Relaxed point defects in Mg3MoO6 (R3)

Each is one defect in a periodic cell, named by the atoms that it adds and removes. Nearby atoms may have rearranged, and its site needn't be the most stable one. Unless it was free, the lattice is the bulk crystal's, which may come from another functional.

One interstitial Ga atom (GaMg21Mo7O42, net moment 3 μB), relaxed in r2SCAN with the lattice free:
71
Lattice="5.1203 5.9123 4.6846 7.6804 -1.4781 -4.6846 -2.5601 7.3905 -4.6845" pbc="T T T"
Mg 5.076 5.927 -6.359
O 5.903 1.302 -5.471
O 8.609 9.001 -5.484
O 6.164 4.49 -5.427
O 0.72 7.519 -5.427
O 5.836 7.591 -5.433
O 3.274 3.104 -5.319
O 3.365 5.71 -5.319
Mg -2.551 7.379 -4.676
Mg 7.678 7.393 -4.676
Mg 5.125 2.963 -4.638
Mg 2.562 7.383 -4.638
Ga 7.688 10.345 -4.383
Mo 7.671 4.464 -4.155
Mo 5.04 8.838 -4.136
Mo 2.567 4.433 -3.97
O 9.342 4.337 -3.296
O 6.744 -0.142 -3.205
O 6.788 3.128 -3.2
O 7.02 5.943 -3.206
O -0.967 7.534 -3.206
O 9.318 7.538 -3.205
O 1.587 8.741 -3.2
O 6.913 8.867 -3.234
O 4.442 10.337 -3.205
O 9.356 10.414 -3.234
O 6.794 11.756 -3.234
O 4.441 1.551 -3.148
O 1.644 3.084 -3.115
O -0.865 4.252 -3.148
O 4.198 4.308 -3.115
O 1.861 5.908 -3.115
O 4.127 7.496 -3.148
Mg 2.593 1.437 -2.282
Mg 7.689 1.481 -2.287
Mg -0.041 5.909 -2.282
Mg 10.251 5.908 -2.287
Mg 5.149 5.954 -2.282
Mg 2.563 10.345 -2.286
Mg 10.248 2.955 -2.136
Mg 7.688 10.345 -1.945
Mg 0.008 2.964 -1.668
Mg 5.119 2.952 -1.668
Mg 2.574 7.384 -1.668
Mg 7.727 7.426 -1.675
Mg 5.14 11.771 -1.675
O 1.062 1.477 -0.789
O 6.171 1.496 -0.787
O 3.336 2.724 -0.777
O 8.623 2.83 -0.799
O 10.952 4.425 -0.799
O 0.703 4.622 -0.777
O 5.88 4.607 -0.789
O 3.663 5.953 -0.777
O 0.76 7.215 -0.789
O 3.309 9.022 -0.787
O 8.788 5.935 -0.748
O 5.939 7.202 -0.743
O 3.318 11.597 -0.748
O 6.183 10.397 -0.634
Mg 2.567 4.433 -0.172
Mg 7.695 4.439 0.009
Mg 5.136 8.865 0.046
Mo 2.549 1.447 0.529
Mo 5.163 5.91 0.529
Mo 10.266 6.001 0.549
Mo 2.636 10.284 0.549
O 1.823 2.958 1.388
O 4.217 4.526 1.388
O 6.77 5.734 1.479
O 4.447 7.343 1.484
